Relaxed structures: amorphous Sn44Al34In22 oxide

A learned potential made each cell by melting and quenching, and DFT then relaxed it at 0 K.

A cell of the glass, with its volume free (Al12In8O62Sn16), relaxed in r2SCAN+rVV10:
98
Lattice="10.5584 0 0 0 10.5584 0 0 0 10.5584" pbc="T T T"
O 0.838 7.377 0.068
O 8.094 0.89 0.151
Sn 1.973 1.938 0.209
Sn 4.804 4.147 0.3
O 7.951 7.672 0.336
In 1.69 5.494 0.558
O 10.505 9.718 0.684
O 6.377 5.347 0.761
O 0.961 3.545 0.927
O 3.281 9.054 0.944
Sn 6.438 0.508 1.086
O 5.389 2.208 1.139
Sn 9.744 7.874 1.184
Al 6.185 7.204 1.261
O 5.824 9.158 1.328
O 9.759 5.94 1.739
O 2.497 1.303 1.945
Sn 8.042 4.838 1.91
O 3.888 4.212 2.053
O 4.616 7.118 2.21
O 1.867 5.964 2.564
O 7.234 6.66 2.643
O 7.18 3.289 2.808
O 9.71 3.687 2.798
In 3.972 9.061 2.899
O 7.456 0.525 3.008
O 9.328 8.532 3.035
In 4.959 2.767 3.242
O 4.795 0.337 3.331
Sn 8.761 2.034 3.291
Sn 3.712 5.783 3.372
O 2.106 9.781 3.688
O 10.406 0.875 3.759
Sn 1.872 1.186 3.79
In 0.202 5.296 3.795
Sn 7.959 7.579 4.23
O 5.187 4.88 4.347
Al 6.234 0.236 4.368
O 2.997 2.69 4.394
In 0.268 9.17 4.399
O 6.337 8.91 4.454
O 8.808 5.755 4.669
O 0.683 7.119 4.718
O 3.735 7.627 4.745
O 5.9 1.98 4.888
O 2.569 5.379 5.102
O 8.651 2.297 5.291
O 0.579 3.83 5.637
Al 2.192 7.109 5.644
O 9.047 8.752 5.699
Al 2.664 3.734 5.792
O 6.765 6.666 5.796
O 1.347 1.058 5.992
Sn 5.275 8.117 6.041
O 6.986 0.272 6.111
Al 7.075 2.364 6.089
Al 5.453 5.098 6.086
O 1.622 8.801 6.234
Al 8.198 5.623 6.378
Sn 10.248 2.068 6.47
O 7.044 4.177 6.467
O 4.288 3.909 6.641
O 4.348 9.795 6.595
Al 8.213 9.755 6.907
O 9.785 6.182 7.059
O 4.668 6.517 7.187
O 9.351 0.508 7.394
In 0.045 8.027 7.4
In 2.432 10.436 7.447
O 2.101 3.468 7.548
O 1.938 6.496 7.474
O 6.605 8.842 7.522
Sn 0.609 4.834 7.562
O 3.958 1.474 7.691
Sn 5.591 0.385 7.773
O 9.446 3.472 7.792
O 6.953 1.986 7.862
Al 3.847 3.161 8.196
O 7.604 5.793 8.244
Al 3.473 6.727 8.532
O 8.828 8.792 8.455
O 0.737 9.563 8.589
Sn 7.486 3.787 8.723
O 5.502 3.857 9.006
Sn 7.291 7.583 9.016
O 3.342 8.441 9.012
In 9.589 0.145 9.534
O 0.346 4.963 9.489
O 2.522 0.37 9.681
O 0.174 1.906 9.71
O 5.535 10.383 9.679
O 3.337 3.076 9.918
O 3.458 5.667 9.949
O 5.566 7.471 10.004
Al 10.219 3.52 10.248
Al 4.62 8.971 10.321
Sn 1.73 9.164 10.312
O 8.49 3.829 10.501

A cell of the glass, with its volume free (Al12In8O62Sn16), relaxed in r2SCAN+rVV10:
98
Lattice="10.5929 0 0 0 10.5929 0 0 0 10.5929" pbc="T T T"
O 2.026 3.96 0.081
O 9.619 9.45 0.094
O 4.566 9.817 0.44
O 2.705 1.123 0.498
O 4.603 4.523 0.701
O 5.719 7.047 0.764
O 7.255 10.091 0.805
O 10.158 3.894 0.931
O 8.565 1.825 1.041
Sn 1.2 2.303 1.01
O 5.597 1.821 1.131
Al 9.081 0.094 1.262
Al 4.099 6.327 1.329
O 7.054 4.298 1.634
O 8.261 7.42 1.576
In 2.547 9.67 1.564
Al 5.417 3.477 1.894
O 0.243 0.709 1.999
Sn 5.696 10.508 2.118
O 3.187 7.639 2.168
Sn 8.731 3.418 2.322
Sn 6.612 6.947 2.608
O 2.009 2.924 2.703
O 0.915 8.726 2.788
O 3.815 0.083 2.918
O 5.061 5.746 2.911
O 8.856 9.924 2.857
O 0.554 6.115 3.082
In 9.623 7.497 3.141
O 6.143 8.81 3.282
O 4.726 2.955 3.414
Al 1.978 7.262 3.445
O 6.562 0.712 3.783
O 10.109 3.351 3.823
O 2.825 5.667 3.898
O 7.975 6.237 3.92
Sn 0.122 10.279 3.859
O 7.665 3.139 3.99
Sn 1.284 4.367 3.969
In 3.064 1.6 4.19
Al 7.945 10.287 4.377
Al 4.43 5.643 4.673
O 9.303 0.745 4.928
Sn 5.949 2.525 4.927
O 9.543 8.76 4.889
O 1.695 0.074 4.963
Al 5.593 8.893 5.022
O 1.86 7.916 5.147
O 5.466 7.132 5.15
O 2.192 3.14 5.303
O 5.816 4.596 5.341
Al 7.388 5.449 5.381
Sn 9.039 2.633 5.542
O 4.199 9.564 5.647
O 7.109 9.549 5.796
O 4.397 1.801 5.933
O 0.745 5.012 5.891
O 8.586 4.445 6.173
Al 2.566 9.396 6.155
O 7.249 1.907 6.309
O 3.655 5.858 6.364
Sn 1.651 6.596 6.715
O 10.584 2.39 6.786
O 7.35 6.578 6.799
Al 1.385 3.601 6.859
In 9.003 8.475 6.9
Sn 5.319 6.689 7.216
O 2.488 0.14 7.442
O 10.267 6.917 7.43
Al 3.7 1.529 7.528
O 2.458 8.163 7.602
In 6.975 0.308 7.688
Sn 0.692 0.928 8.046
O 2.175 2.48 7.967
In 8.773 5.454 8.01
O 0.018 9.613 8.076
O 1.935 5.103 8.238
O 5.004 0.448 8.39
O 8.722 1.189 8.461
O 5.305 8.176 8.451
O 7.797 9.138 8.468
O 5.243 5.288 8.642
O 10.194 4.168 8.855
O 4.369 2.713 8.992
O 7.593 3.88 9.226
Sn 3.568 4.502 9.414
In 3.551 8.34 9.41
O 7.962 6.606 9.598
Sn 9.037 2.649 9.727
Al 0.32 8.768 9.669
O 0.234 1.626 9.924
Sn 0.719 5.306 10.056
Sn 4.481 1.12 10.224
O 0.119 7.098 10.229
O 1.898 9.247 10.237
In 6.552 5.279 10.322
O 3.145 6.386 10.34
Sn 7.829 8.428 10.361

A cell of the glass, with its volume free (Al14In8O65Sn16), relaxed in r2SCAN+rVV10:
103
Lattice="10.7901 0 0 0 10.7901 0 0 0 10.7901" pbc="T T T"
O 9.71 0.233 0.07
O 6.917 2.731 0.294
Al 3.37 6.653 0.311
O 9.782 8.35 0.293
In 2.945 10.001 0.42
O 7.223 10.508 0.548
Al 0.232 1.384 0.7
O 3.914 3.712 0.747
In 9.006 3.835 0.672
Sn 0.528 7.102 0.728
O 1.441 2.768 0.771
Sn 5.825 4.461 0.909
O 1.922 5.627 0.926
Al 8.498 6.898 0.854
Sn 5.953 8.852 1.048
O 2.284 8.07 1.057
Al 8.901 9.712 1.079
O 7.678 5.316 1.339
O 1.243 0.035 1.419
O 4.762 6.153 1.417
O 4.658 10.505 1.634
In 6.204 1.319 1.838
O 9.794 2.304 1.837
O 7.749 8.323 1.753
Sn 2.177 4.046 2.187
O 9.927 6.635 2.25
O 5.831 3.27 2.584
O 9.574 10.233 2.612
O 5.155 8.262 2.798
O 0.404 4.278 3.152
Al 4.384 6.685 3.184
O 3.083 2.66 3.329
Sn 0.728 10.202 3.281
O 6.597 10.62 3.295
O 3.363 5.191 3.375
Al 10.002 5.522 3.598
Sn 4.621 9.914 3.808
O 0.676 1.282 3.94
Sn 10.042 2.616 3.989
O 2.596 10.236 4.004
Sn 4.636 3.827 4.135
O 8.766 4.254 4.072
O 5.637 5.923 4.245
O 3.238 7.617 4.238
In 8.343 10.111 4.318
O 4.565 0.908 4.717
O 10.557 9.334 4.803
O 8.725 1.332 4.962
In 2.473 1.503 5.017
O 6.286 3.208 5.158
O 10.492 6.188 5.16
O 8.199 8.305 5.452
O 5.321 8.815 5.517
Al 7.745 4.114 5.553
O 0.088 3.427 5.716
Sn 6.485 7.046 5.745
O 3.798 3.098 5.899
Sn 3.134 7.081 6.077
Al 0.684 5.043 6.168
O 2.432 5.196 6.212
Sn 10.156 7.967 6.183
O 7.648 5.63 6.335
Sn 5.357 1.829 6.358
O 6.727 0.289 6.456
Al 8.212 1.291 6.788
O 1.252 7.372 6.802
O 1.525 1.391 6.878
O 8.167 3.088 6.945
O 4.831 6.202 6.91
O 4.099 0.495 7.314
Sn 5.217 9.615 7.384
O 9.754 0.918 7.458
O 3.411 8.497 7.565
O 6.579 7.971 7.698
O 0.116 9.256 7.684
In 10.689 2.759 7.823
In 3.738 4.425 7.752
O 0.248 4.842 7.879
O 5.45 3.083 7.957
O 9.364 7.102 7.979
Al 1.644 8.424 8.274
Sn 2.519 0.957 8.5
O 7.471 1.35 8.638
Al 8.064 8 8.726
O 2.629 3.068 8.842
Sn 7.228 3.292 8.903
Al 10.488 6.09 8.938
O 8.409 9.685 8.913
Sn 10.272 10.571 8.99
In 5.465 6.767 9.096
O 1.916 9.893 9.3
O 5.639 10.011 9.251
O 9.163 3.463 9.437
O 0.632 1.431 9.529
O 3.636 5.906 9.466
O 1.016 7.196 9.464
Al 7.15 10.757 9.568
O 6.276 4.899 9.712
O 7.335 7.385 10.196
O 3.442 1.075 10.298
Al 2.91 2.739 10.548
O 9.851 5.816 10.598
O 4.515 8.144 10.619

A cell of the glass, with its volume free (Al12In8O62Sn16), relaxed in r2SCAN+rVV10:
98
Lattice="10.7036 0 0 0 10.7036 0 0 0 10.7036" pbc="T T T"
O 8.943 6.485 0.122
O 6.457 7.347 0.09
Sn 4.859 8.743 0.109
O 9.452 3.487 0.206
O 3.595 7.242 0.17
O 10.481 10.647 0.197
O 6.812 4.596 0.384
O 6.11 10.345 0.371
O 2.958 1.898 0.627
Al 7.783 3.095 0.654
O 3.507 10.223 0.732
O 8.162 1.309 0.879
Sn 2.238 3.823 0.889
O 0.886 5.351 1.113
O 0.086 8.119 1.058
O 0.762 2.525 1.626
Sn 5.22 4.211 1.628
O 5.502 2.213 1.879
O 8.175 9.221 1.866
Sn 10.131 9.756 1.939
Sn 7.083 7.426 2.026
O 5.161 8.212 2.056
Sn 3.814 0.943 2.225
In 6.937 0.319 2.302
O 8.109 3.539 2.463
O 3.379 4.521 2.464
In 10.57 6.489 2.645
O 6.006 5.576 2.866
O 8.482 6.309 2.871
In 9.954 2.84 3.006
O 10.13 0.572 3.244
O 5.118 10.585 3.352
O 1.75 6.992 3.492
O 2.268 10.298 3.477
O 3.196 2.099 3.727
Al 7.559 4.846 3.65
Al 5.071 8.864 3.658
O 10.353 8.664 3.813
O 6.69 8.222 3.956
O 10.268 4.834 4.059
In 3.417 5.827 4.057
O 7.697 0.414 4.196
Sn 1.68 8.677 4.52
O 6.663 3.495 4.574
Sn 1.802 1.192 4.734
O 0.43 2.582 4.703
O 3.878 8.062 4.718
Sn 9.34 10.185 4.927
O 7.542 5.794 5.31
Al 0.532 4.214 5.408
Al 7.327 7.518 5.389
O 2.044 5.07 5.597
O 0.656 10.352 5.564
In 7.121 1.687 5.707
O 4.581 5.298 5.768
O 8.396 8.767 6.076
Sn 6.34 4.455 6.325
O 9.034 0.789 6.414
O 5.995 7.8 6.54
O 1.94 8.396 6.52
O 3.636 10.31 6.605
O 1.976 1.531 6.771
O 7.974 3.296 6.787
O 6.25 0.06 6.862
O 5.346 2.511 6.868
Al 3.227 5.161 6.914
Sn 4.062 8.308 6.879
O 0.249 3.72 7.136
Al 4.726 0.86 7.292
Sn 1.591 10.275 7.47
Al 9.319 3.455 7.813
O 3.388 6.666 7.818
Sn 6.972 9.114 7.777
O 3.111 3.801 7.976
Al 9.329 0.391 8.062
Al 1.628 2.836 8.075
O 10.463 9.775 8.228
O 6.063 5.036 8.281
O 8.083 7.682 8.617
O 8.96 4.899 8.726
O 5.14 8.906 8.704
O 9.655 1.958 8.752
O 4.244 1.161 8.953
O 7.971 10.458 8.992
In 4.981 3.233 9.053
O 0.418 6.774 9.115
O 2.477 9.581 9.12
O 1.511 1.316 9.193
In 2.269 7.446 9.47
Sn 7.355 5.97 9.586
O 1.089 3.698 9.744
O 6.773 2.396 9.822
In 9.798 8.312 9.783
Al 2.962 0.527 10.036
Al 7.126 0.738 10.204
Sn 10.37 5.197 10.191
Sn 10.68 1.886 10.544
O 4.043 4.251 10.674
